Relaxed structures from a DFT study of Sn on C's site in SiC (P63mc)

They can include metastable forms and reference structures, such as a clean host or a free molecule. Learned potentials proposed many of the starting structures, and made any amorphous part.

A periodic cell (C47Si48Sn, charge +2), relaxed in DD-RSH-CAM:
96
Lattice="0 0 10.0772 9.2335 5.3309 0 0 10.6619 0" pbc="T T T"
Si 0.004 5.326 0
Si 3.099 5.345 0.008
Si 6.158 5.33 0.003
Si 1.544 7.979 0.007
Si 4.601 8.003 0.004
Si 3.076 10.665 -0.001
Si 6.146 10.672 0.007
Si 4.64 13.335 0.008
Si 7.694 13.307 0.005
C 1.603 2.701 1.779
C 7.637 8.02 1.781
C 9.226 15.926 1.78
C 0.003 5.32 1.897
C 3.092 5.343 1.89
C 6.161 5.332 1.897
C 1.536 7.99 1.895
C 4.608 8.004 1.887
C 3.071 10.667 1.896
C 6.151 10.658 1.894
C 4.635 13.331 1.891
C 7.697 13.311 1.887
Si 0.006 1.776 2.043
Si 3.093 1.79 2.497
Si 1.56 4.449 2.498
Si 4.621 4.443 2.516
Si 3.076 7.115 2.51
Si 6.142 7.113 2.49
Si 1.524 9.774 2.482
Si 4.608 9.775 2.513
Si 7.69 9.757 2.482
Si 6.161 12.43 2.51
Si 9.232 12.428 2.514
Si 7.692 15.085 2.492
Sn 0.04 1.791 4.36
C 4.616 4.442 4.412
C 1.602 4.535 4.406
C 3.061 7.148 4.4
C 6.058 7.091 4.404
C 7.719 9.72 4.404
C 1.506 9.816 4.403
C 4.598 9.774 4.412
C 3.175 12.449 4.406
C 6.172 12.395 4.4
C 9.225 12.422 4.413
C 7.624 15.01 4.404
Si 3.113 5.391 5.04
Si 1.52 7.965 5.048
Si 4.539 8.019 5.046
Si 3.075 10.688 5.05
Si 6.114 10.663 5.049
Si 7.671 13.245 5.045
Si 4.679 13.327 5.04
Si 0.025 5.32 5.051
Si 6.128 5.31 5.051
Si 1.892 2.882 5.209
Si 9.132 15.57 5.245
Si 7.272 8.136 5.253
C 0.005 5.329 6.925
C 3.095 5.348 6.923
C 6.152 5.326 6.926
C 1.538 7.991 6.923
C 4.606 8.005 6.926
C 3.079 10.665 6.924
C 6.152 10.66 6.924
C 4.64 13.33 6.923
C 7.696 13.309 6.926
C 1.609 2.705 7.032
C 7.657 8.007 7.022
C 9.225 15.947 7.023
Si 0.019 3.573 7.57
Si 3.145 3.591 7.606
Si 1.552 6.212 7.566
Si 4.621 6.23 7.569
Si 7.666 6.198 7.585
Si 0 8.814 7.612
Si 3.067 8.889 7.568
Si 6.097 8.917 7.613
Si 7.695 11.536 7.569
Si 1.564 11.553 7.568
Si 4.617 11.562 7.566
Si 6.169 14.21 7.569
C 0.005 3.556 9.444
C 7.691 6.215 9.449
C 1.544 11.551 9.443
C 3.141 3.588 9.457
C 1.549 6.209 9.457
C 4.63 6.233 9.457
C 0.004 8.83 9.455
C 3.067 8.888 9.456
C 6.114 8.911 9.456
C 7.694 11.536 9.456
C 4.615 11.56 9.457
C 6.176 14.217 9.457
Si 1.594 2.695 10.001
Si 7.657 8.017 10
Si 0 10.613 10

A periodic cell (C47Si48Sn), relaxed in DD-RSH-CAM:
96
Lattice="0 0 10.0772 9.2335 5.3309 0 0 10.6619 0" pbc="T T T"
Si 4.635 2.676 0.007
Si 0.001 5.322 0.002
Si 3.097 5.341 0.007
Si 6.165 5.335 0.002
Si 1.54 7.975 0.007
Si 4.6 8.007 0.007
Si 3.071 10.666 0.002
Si 6.139 10.672 0.007
Si 7.696 13.307 0.007
C 1.595 2.697 1.787
C 7.637 8.029 1.784
C 0 10.595 1.784
C 4.629 2.672 1.888
C 0 5.32 1.895
C 3.091 5.337 1.888
C 6.165 5.335 1.896
C 1.54 7.98 1.888
C 4.604 8.003 1.888
C 3.069 10.666 1.895
C 6.143 10.669 1.888
C 7.695 13.312 1.888
Si 9.231 7.106 2.106
Si 3.086 1.789 2.508
Si 1.554 4.442 2.508
Si 4.624 4.446 2.521
Si -0.001 7.097 2.521
Si 3.077 7.106 2.523
Si 6.145 7.121 2.508
Si 1.532 9.757 2.508
Si 4.607 9.777 2.521
Si 7.677 9.774 2.508
Si 6.155 12.438 2.523
Si 7.701 15.088 2.508
Sn 0.001 1.777 4.405
C 4.63 4.449 4.414
C 1.599 4.529 4.41
C 0 7.092 4.413
C 3.079 7.106 4.407
C 6.05 7.119 4.41
C 1.587 9.671 4.41
C 4.604 9.78 4.413
C 7.63 9.864 4.41
C 3.186 12.446 4.41
C 6.156 12.44 4.407
C 7.652 15.008 4.41
Si 0 5.323 5.035
Si 6.164 5.335 5.034
Si 3.122 5.375 5.035
Si 1.558 7.933 5.035
Si 4.558 8.012 5.035
Si 3.073 10.664 5.035
Si 6.111 10.708 5.035
Si 4.679 13.342 5.035
Si 7.679 13.268 5.035
Si 1.864 2.851 5.176
Si 7.374 8.185 5.175
Si 0.005 10.289 5.175
C 0.001 5.327 6.921
C 3.096 5.341 6.926
C 6.16 5.332 6.921
C 1.541 7.975 6.926
C 4.601 8.005 6.926
C 3.076 10.663 6.921
C 6.139 10.673 6.926
C 4.635 13.336 6.926
C 7.695 13.307 6.926
C 1.601 2.7 7.021
C 7.635 8.031 7.021
C 0.001 10.591 7.021
Si 0.002 3.564 7.558
Si 3.133 3.584 7.598
Si 1.549 6.206 7.561
Si 4.625 6.232 7.561
Si 7.687 6.214 7.557
Si 0.003 8.823 7.598
Si 3.065 8.884 7.561
Si 6.105 8.916 7.598
Si 1.551 11.545 7.558
Si 7.688 11.538 7.561
Si 4.611 11.564 7.561
Si 6.172 14.215 7.561
C 0.002 3.556 9.441
C 7.695 6.219 9.441
C 1.543 11.55 9.441
C 3.132 3.584 9.455
C 1.548 6.204 9.456
C 4.63 6.233 9.456
C 0.003 8.824 9.454
C 3.064 8.887 9.456
C 6.105 8.916 9.454
C 7.691 11.535 9.456
C 4.608 11.564 9.456
C 6.175 14.219 9.456
Si 1.582 2.69 10.01
Si 7.653 8.021 10.008
Si 0.002 10.612 10.009

A periodic cell (C47Si48Sn, charge -1, net moment 1 μB), relaxed in DD-RSH-CAM:
96
Lattice="0 0 10.0772 9.2335 5.3309 0 0 10.6619 0" pbc="T T T"
Si 4.638 2.677 0.004
Si 0.004 5.323 -0.001
Si 3.099 5.342 0.004
Si 6.167 5.336 -0.001
Si 1.543 7.977 0.005
Si 4.603 8.009 0.004
Si 3.074 10.667 -0.001
Si 6.142 10.673 0.004
Si 7.7 13.308 0.004
C 1.595 2.696 1.788
C 7.639 8.029 1.783
C 0.001 10.596 1.783
C 4.629 2.672 1.887
C 0.001 5.32 1.891
C 3.091 5.337 1.887
C 6.164 5.335 1.893
C 1.541 7.981 1.887
C 4.605 8.003 1.887
C 3.07 10.666 1.891
C 6.144 10.669 1.887
C 7.696 13.312 1.887
Si 9.231 7.106 2.124
Si 3.086 1.787 2.511
Si 1.553 4.443 2.511
Si 4.625 4.446 2.523
Si 0 7.096 2.523
Si 3.077 7.106 2.527
Si 6.146 7.12 2.511
Si 1.532 9.758 2.51
Si 4.607 9.778 2.523
Si 7.679 9.774 2.51
Si 6.155 12.439 2.527
Si 7.701 15.089 2.511
C 4.63 4.45 4.413
C 1.593 4.531 4.409
C 0 7.09 4.411
C 3.076 7.104 4.41
C 6.045 7.115 4.406
Sn 9.216 7.098 4.427
C 1.591 9.675 4.405
C 4.601 9.781 4.412
C 7.635 9.866 4.405
C 3.183 12.44 4.408
C 6.153 12.439 4.41
C 7.647 15.006 4.407
Si 6.163 5.335 5.034
Si 3.122 5.37 5.04
Si 1.552 7.939 5.039
Si 4.559 8.015 5.041
Si 3.071 10.662 5.036
Si 6.113 10.701 5.039
Si 9.231 10.654 5.035
Si 4.673 13.345 5.039
Si 7.682 13.268 5.041
Si 1.868 2.854 5.18
Si 7.35 8.197 5.186
Si 0.003 10.263 5.186
C 0 5.326 6.923
C 3.094 5.341 6.927
C 6.161 5.333 6.921
C 1.543 7.972 6.926
C 4.597 8.004 6.927
C 3.075 10.662 6.923
C 6.138 10.676 6.926
C 4.635 13.334 6.928
C 7.692 13.306 6.927
C 1.596 2.698 7.024
C 7.636 8.033 7.027
C 0.003 10.591 7.026
Si 0.003 3.558 7.555
Si 3.131 3.583 7.585
Si 1.552 6.207 7.561
Si 4.623 6.237 7.556
Si 7.695 6.218 7.555
Si 0.003 8.82 7.584
Si 3.067 8.878 7.558
Si 6.101 8.919 7.585
Si 1.545 11.549 7.554
Si 7.684 11.543 7.557
Si 4.614 11.565 7.561
Si 6.175 14.211 7.557
C 0.006 3.559 9.441
C 3.135 3.585 9.45
C 7.696 6.219 9.441
C 0.007 8.826 9.449
C 6.109 8.918 9.45
C 1.547 11.551 9.441
C 1.55 6.206 9.456
C 4.632 6.235 9.454
C 3.067 8.889 9.455
C 7.694 11.537 9.454
C 4.611 11.565 9.456
C 6.178 14.22 9.454
Si 1.584 2.69 10.009
Si 7.656 8.022 10.006
Si 0.004 10.614 10.006

A periodic cell (C47Si48Sn, charge +1, net moment 1 μB), relaxed in DD-RSH-CAM:
96
Lattice="0 0 10.0772 9.2335 5.3309 0 0 10.6619 0" pbc="T T T"
Si 0.003 5.324 0
Si 3.098 5.343 0.007
Si 6.162 5.333 0.002
Si 1.543 7.978 0.006
Si 4.601 8.005 0.004
Si 3.074 10.666 0
Si 6.143 10.672 0.005
Si 4.638 13.336 0.007
Si 7.695 13.307 0.005
C 1.599 2.7 1.782
C 7.638 8.026 1.783
C 9.231 15.927 1.783
C 0.001 5.321 1.895
C 3.091 5.34 1.888
C 6.163 5.334 1.896
C 1.539 7.985 1.89
C 4.606 8.004 1.886
C 3.07 10.667 1.895
C 6.147 10.665 1.889
C 4.632 13.333 1.889
C 7.696 13.312 1.887
Si 0.002 1.778 2.076
Si 3.089 1.79 2.502
Si 1.557 4.446 2.502
Si 4.622 4.445 2.518
Si 3.077 7.111 2.515
Si 6.144 7.117 2.498
Si 1.528 9.764 2.496
Si 4.608 9.777 2.517
Si 7.682 9.768 2.495
Si 6.157 12.435 2.515
Si 9.232 12.429 2.517
Si 7.697 15.087 2.5
Sn 0.021 1.783 4.379
C 4.623 4.446 4.412
C 1.599 4.533 4.407
C 3.073 7.126 4.403
C 6.056 7.105 4.407
C 1.551 9.732 4.408
C 4.601 9.778 4.412
C 7.667 9.803 4.407
C 3.177 12.446 4.408
C 6.162 12.42 4.403
C 9.23 12.424 4.413
C 7.638 15.009 4.407
Si 0.012 5.324 5.042
Si 6.146 5.322 5.042
Si 3.117 5.383 5.037
Si 1.542 7.949 5.04
Si 4.55 8.016 5.039
Si 3.074 10.674 5.042
Si 6.114 10.687 5.04
Si 4.677 13.335 5.037
Si 7.675 13.257 5.039
Si 1.876 2.868 5.191
Si 7.326 8.162 5.211
Si 9.185 15.596 5.208
C 0.003 5.328 6.922
C 3.095 5.344 6.924
C 6.156 5.329 6.923
C 1.54 7.982 6.924
C 4.604 8.005 6.925
C 3.078 10.664 6.922
C 6.146 10.667 6.924
C 4.637 13.333 6.924
C 7.696 13.309 6.926
C 1.605 2.703 7.026
C 7.647 8.019 7.018
C 9.23 15.933 7.021
Si 0.011 3.569 7.563
Si 3.139 3.588 7.602
Si 1.55 6.209 7.563
Si 4.623 6.231 7.564
Si 7.678 6.206 7.57
Si 0.002 8.819 7.604
Si 3.067 8.886 7.563
Si 6.102 8.917 7.603
Si 1.557 11.549 7.562
Si 7.692 11.537 7.564
Si 4.614 11.563 7.563
Si 6.17 14.212 7.564
C 0.004 3.556 9.442
C 7.694 6.217 9.444
C 1.543 11.55 9.441
C 3.136 3.586 9.455
C 1.548 6.207 9.456
C 4.63 6.233 9.456
C 0.004 8.828 9.454
C 3.066 8.888 9.455
C 6.111 8.914 9.453
C 7.693 11.536 9.455
C 4.612 11.562 9.456
C 6.175 14.218 9.456
Si 1.588 2.693 10.005
Si 7.655 8.02 10.004
Si 0.001 10.613 10.005

A periodic cell (C47Si48Sn, charge -2), relaxed in DD-RSH-CAM:
96
Lattice="0 0 10.0772 9.2335 5.3309 0 0 10.6619 0" pbc="T T T"
C 1.595 2.696 1.781
C 7.64 8.03 1.772
C 0.003 10.596 1.773
C 4.629 2.672 1.879
C 0.003 5.321 1.88
C 3.091 5.336 1.879
C 6.164 5.334 1.881
C 1.542 7.982 1.879
C 4.606 8.003 1.878
C 3.072 10.667 1.88
C 6.146 10.669 1.879
C 7.697 13.313 1.878
Si 9.231 7.105 2.127
Si 3.085 1.786 2.507
Si 1.551 4.442 2.507
Si 4.626 4.447 2.519
Si 0.001 7.095 2.518
Si 3.078 7.106 2.524
Si 6.148 7.119 2.507
Si 1.533 9.76 2.504
Si 4.607 9.779 2.518
Si 7.681 9.773 2.504
Si 6.155 12.439 2.523
Si 7.701 15.091 2.507
C 4.63 4.45 4.406
C 1.587 4.53 4.401
C 3.07 7.101 4.404
C 6.036 7.111 4.393
Sn 9.196 7.087 4.44
C 1.597 9.677 4.391
C 4.597 9.783 4.403
C 7.639 9.87 4.391
C 3.179 12.435 4.4
C 6.147 12.436 4.404
C 9.232 12.417 4.402
C 7.638 15 4.394
Si 6.163 5.335 5.025
Si 3.12 5.363 5.036
Si 1.545 7.944 5.036
Si 4.559 8.018 5.04
Si 3.069 10.659 5.029
Si 6.114 10.693 5.037
Si 9.227 10.654 5.028
Si 4.667 13.346 5.036
Si 7.685 13.265 5.039
Si 1.865 2.852 5.174
Si 7.312 8.215 5.194
Si 0 10.222 5.194
C 3.091 5.34 6.922
C 6.163 5.334 6.913
C 1.548 7.969 6.921
C 4.594 8.001 6.923
C 3.075 10.661 6.918
C 6.137 10.682 6.921
C 9.232 10.658 6.917
C 4.633 13.333 6.922
C 7.688 13.306 6.923
C 1.594 2.697 7.017
C 7.637 8.036 7.027
C 0.006 10.593 7.026
Si 1.54 0.891 7.544
Si 0.005 3.552 7.545
Si 4.621 6.239 7.545
Si 7.704 6.224 7.546
Si 3.071 8.873 7.548
Si 7.681 11.549 7.547
Si 6.177 14.208 7.546
Si 3.129 3.582 7.567
Si 1.555 6.209 7.555
Si 0.004 8.816 7.562
Si 6.097 8.923 7.563
Si 4.617 11.566 7.555
C 0.011 3.562 9.432
C 3.139 3.588 9.44
C 1.554 6.208 9.45
C 4.637 6.237 9.444
C 7.698 6.22 9.432
C 0.012 8.828 9.439
C 3.072 8.893 9.447
C 6.113 8.922 9.44
C 7.699 11.54 9.446
C 1.553 11.554 9.432
C 4.615 11.567 9.45
C 6.182 14.222 9.445
Si 1.585 2.691 10.001
Si 7.66 8.024 9.994
Si 0.008 10.617 9.994
Si 0.008 5.325 10.067
Si 3.103 5.345 10.072
Si 6.17 5.338 10.067
Si 1.548 7.98 10.073
Si 4.608 8.011 10.071
Si 3.078 10.67 10.067
Si 6.147 10.676 10.073
Si 4.642 13.341 10.073
Si 7.704 13.31 10.071

A periodic cell (C47Si48Sn, charge +2, net moment 2 μB), relaxed in DD-RSH-CAM:
96
Lattice="0 0 10.0772 9.2335 5.3309 0 0 10.6619 0" pbc="T T T"
Si 0.001 5.328 -0.001
Si 3.094 5.343 0.004
Si 6.16 5.332 0.001
Si 1.543 7.977 0.006
Si 4.6 8.004 0.006
Si 3.076 10.663 -0.001
Si 6.141 10.674 0.005
Si 4.637 13.334 0.004
Si 7.693 13.308 0.006
C 1.604 2.702 1.777
C 7.64 8.029 1.783
C 0.002 10.597 1.784
C 4.63 2.672 1.888
C 0.001 5.322 1.895
C 3.091 5.337 1.888
C 6.164 5.335 1.897
C 1.54 7.984 1.889
C 4.608 8.003 1.889
C 3.072 10.666 1.895
C 6.146 10.668 1.889
C 7.697 13.316 1.89
Si 0.008 1.782 2.041
Si 3.088 1.787 2.487
Si 1.554 4.445 2.488
Si 4.623 4.446 2.513
Si 0 7.1 2.514
Si 3.078 7.109 2.509
Si 6.148 7.119 2.492
Si 1.534 9.76 2.491
Si 4.61 9.777 2.514
Si 7.681 9.775 2.491
Si 6.157 12.438 2.509
Si 7.7 15.091 2.492
C 4.625 4.447 4.411
C 1.568 4.49 4.403
C 3.077 7.111 4.4
C 6.097 7.11 4.407
Sn 9.229 7.105 4.363
C 1.568 9.721 4.406
C 4.607 9.777 4.412
C 7.664 9.823 4.406
C 3.135 12.438 4.403
C 6.158 12.435 4.4
C 9.232 12.428 4.412
C 7.668 15.051 4.407
Si -0.001 5.335 5.049
Si 6.152 5.328 5.05
Si 3.12 5.372 5.04
Si 1.55 7.938 5.043
Si 4.559 8.013 5.041
Si 3.082 10.658 5.049
Si 6.111 10.7 5.043
Si 4.674 13.342 5.04
Si 7.681 13.269 5.041
Si 1.917 2.882 5.226
Si 7.326 8.208 5.233
Si 0.001 10.236 5.234
C 0 5.331 6.924
C 3.089 5.338 6.921
C 6.155 5.329 6.924
C 1.54 7.981 6.924
C 4.604 8.002 6.923
C 3.079 10.66 6.924
C 6.144 10.669 6.924
C 4.63 13.332 6.921
C 7.694 13.312 6.924
C 1.582 2.689 7.014
C 7.646 8.023 7.025
C 0 10.604 7.026
Si -0.001 3.579 7.572
Si 3.142 3.59 7.604
Si 1.547 6.21 7.566
Si 4.622 6.23 7.566
Si 7.674 6.206 7.574
Si 0.001 8.813 7.611
Si 3.067 8.882 7.567
Si 6.095 8.919 7.61
Si 1.561 11.535 7.572
Si 7.688 11.541 7.567
Si 4.614 11.56 7.566
Si 6.169 14.213 7.566
C 0.003 3.557 9.443
C 7.694 6.218 9.445
C 1.544 11.549 9.443
C 3.13 3.583 9.451
C 1.547 6.207 9.456
C 4.628 6.231 9.456
C 0.003 8.827 9.457
C 3.066 8.887 9.456
C 6.108 8.914 9.456
C 7.691 11.538 9.456
C 4.611 11.562 9.455
C 6.172 14.217 9.456
Si 1.585 2.691 9.998
Si 7.652 8.021 10.001
Si 0.001 10.612 10.001

A periodic cell (C47Si48Sn, charge +4), relaxed in DD-RSH-CAM:
96
Lattice="0 0 10.0772 9.2335 5.3309 0 0 10.6619 0" pbc="T T T"
Si 6.156 5.33 0
Si 1.546 7.979 0.008
Si 4.599 8.001 0.006
Si 6.145 10.675 0.006
Si 7.69 13.309 0.009
C 1.617 2.711 1.758
C 7.649 8.028 1.786
C 0.004 10.61 1.792
C 4.631 2.673 1.887
C 0.003 5.325 1.894
C 3.093 5.34 1.886
C 6.166 5.336 1.897
C 1.54 7.99 1.894
C 4.614 8.004 1.892
C 3.074 10.667 1.894
C 6.151 10.665 1.892
C 7.699 13.32 1.894
Si 0.031 1.801 1.995
Si 3.09 1.788 2.462
Si 1.556 4.447 2.463
Si 4.626 4.447 2.502
Si 0.002 7.101 2.507
Si 3.08 7.114 2.495
Si 6.154 7.117 2.477
Si 1.535 9.769 2.477
Si 4.612 9.778 2.506
Si 7.688 9.772 2.476
Si 6.161 12.437 2.495
Si 7.701 15.097 2.48
Sn 9.23 7.093 4.316
C 1.535 4.447 4.39
C 4.625 4.447 4.404
C 3.071 7.12 4.392
C 6.143 7.102 4.401
C 1.538 9.783 4.4
C 4.603 9.775 4.407
C 7.703 9.765 4.399
C 3.076 12.43 4.389
C 6.16 12.424 4.392
C 9.228 12.425 4.408
C 7.683 15.09 4.404
Si 3.128 5.375 5.045
Si 4.555 8.02 5.05
Si 4.678 13.348 5.045
Si 7.684 13.262 5.05
Si 6.147 5.324 5.062
Si 1.534 7.937 5.056
Si 3.08 10.656 5.062
Si 6.1 10.689 5.055
Si 9.231 10.666 5.062
Si 2.007 2.936 5.269
Si 7.269 8.227 5.289
Si 9.22 15.511 5.297
C 3.083 5.338 6.915
C 6.151 5.327 6.927
C 1.537 7.985 6.927
C 4.604 7.998 6.924
C 3.079 10.658 6.926
C 6.147 10.664 6.926
C 9.232 10.663 6.926
C 4.626 13.326 6.915
C 7.691 13.313 6.925
C 1.548 2.669 6.985
C 7.653 8.013 7.033
C 9.229 15.94 7.042
Si 3.158 3.598 7.604
Si 1.542 6.211 7.573
Si 4.622 6.229 7.572
Si 7.663 6.198 7.591
Si 3.067 8.882 7.574
Si 6.084 8.922 7.624
Si 9.226 8.919 7.579
Si 1.565 11.523 7.58
Si 7.688 11.54 7.574
Si 4.612 11.555 7.572
Si 9.231 14.131 7.63
Si 6.168 14.213 7.573
C 0.004 3.559 9.441
C 3.126 3.58 9.441
C 1.546 11.551 9.442
C 1.546 6.21 9.456
C 4.626 6.23 9.456
C 7.691 6.217 9.451
C 0.001 8.832 9.468
C 3.068 8.886 9.458
C 6.112 8.911 9.463
C 7.692 11.54 9.458
C 4.613 11.559 9.456
C 6.17 14.216 9.456
Si 1.587 2.693 9.981
Si 7.656 8.018 9.995
Si 0 10.618 9.998
Si 0.002 5.331 10.074
Si 3.091 5.347 10.076
Si 3.079 10.662 10.073
Si 4.638 13.33 10.075

A periodic cell (C47Si48Sn, charge +3, net moment 3 μB), relaxed in DD-RSH-CAM:
96
Lattice="0 0 10.0772 9.2335 5.3309 0 0 10.6619 0" pbc="T T T"
Si 0 5.332 0.001
Si 3.09 5.344 0.006
Si 6.154 5.328 0.002
Si 1.546 7.977 0.005
Si 4.598 7.998 0.005
Si 3.08 10.659 0.001
Si 6.143 10.675 0.005
Si 4.635 13.328 0.006
Si 7.688 13.308 0.006
C 1.583 2.689 1.823
C 7.649 8.02 1.822
C 9.232 15.939 1.822
C 4.625 2.669 1.889
C -0.001 5.325 1.897
C 3.087 5.334 1.889
C 6.159 5.331 1.898
C 1.538 7.984 1.887
C 4.608 8.001 1.888
C 3.074 10.662 1.897
C 6.146 10.665 1.887
C 7.695 13.315 1.888
Si 9.231 7.105 1.992
Si 4.617 4.441 2.516
Si 1.55 4.458 2.496
Si 3.076 7.107 2.508
Si 6.132 7.108 2.497
Si 1.547 9.751 2.495
Si 4.613 9.773 2.516
Si 7.68 9.789 2.495
Si 3.098 12.438 2.495
Si 6.154 12.436 2.508
Si 9.232 12.434 2.516
Si 7.684 15.082 2.497
Sn 0 1.776 4.393
C 4.623 4.445 4.413
C 1.569 4.499 4.405
C 3.077 7.109 4.399
C 6.089 7.106 4.407
C 1.577 9.713 4.405
C 4.61 9.775 4.413
C 7.661 9.834 4.405
C 3.143 12.434 4.405
C 6.157 12.435 4.399
C 9.232 12.429 4.413
C 7.661 15.045 4.407
Si 3.124 5.376 5.045
Si 1.554 7.928 5.046
Si 4.551 8.013 5.044
Si 6.105 10.708 5.046
Si 4.68 13.343 5.045
Si 7.677 13.26 5.044
Si -0.001 5.34 5.055
Si 6.146 5.324 5.056
Si 3.087 10.654 5.055
Si 1.946 2.898 5.215
Si 7.292 8.23 5.211
Si 0.003 10.193 5.211
C 0 5.333 6.927
C 3.087 5.336 6.926
C 6.152 5.327 6.928
C 1.54 7.982 6.926
C 4.606 8 6.926
C 3.081 10.658 6.927
C 6.146 10.667 6.926
C 4.628 13.33 6.926
C 7.693 13.314 6.926
C 1.571 2.682 6.998
C 7.662 8.014 6.997
C 0.001 10.623 6.997
Si 0 3.582 7.567
Si 3.139 3.588 7.606
Si 1.546 6.211 7.57
Si 4.62 6.228 7.57
Si 7.67 6.203 7.567
Si 0.001 8.814 7.604
Si 3.069 8.881 7.569
Si 6.097 8.918 7.604
Si 1.566 11.534 7.568
Si 7.688 11.541 7.57
Si 4.614 11.558 7.57
Si 6.166 14.212 7.57
C 0.001 3.554 9.447
C 7.694 6.217 9.447
C 1.541 11.548 9.447
C 3.118 3.575 9.463
C 1.544 6.208 9.457
C 4.625 6.227 9.457
C 0.001 8.838 9.46
C 3.068 8.886 9.457
C 6.117 8.906 9.461
C 7.692 11.539 9.457
C 4.61 11.558 9.457
C 6.167 14.216 9.457
Si 1.576 2.686 10
Si 7.656 8.017 9.999
Si 0 10.616 9.999
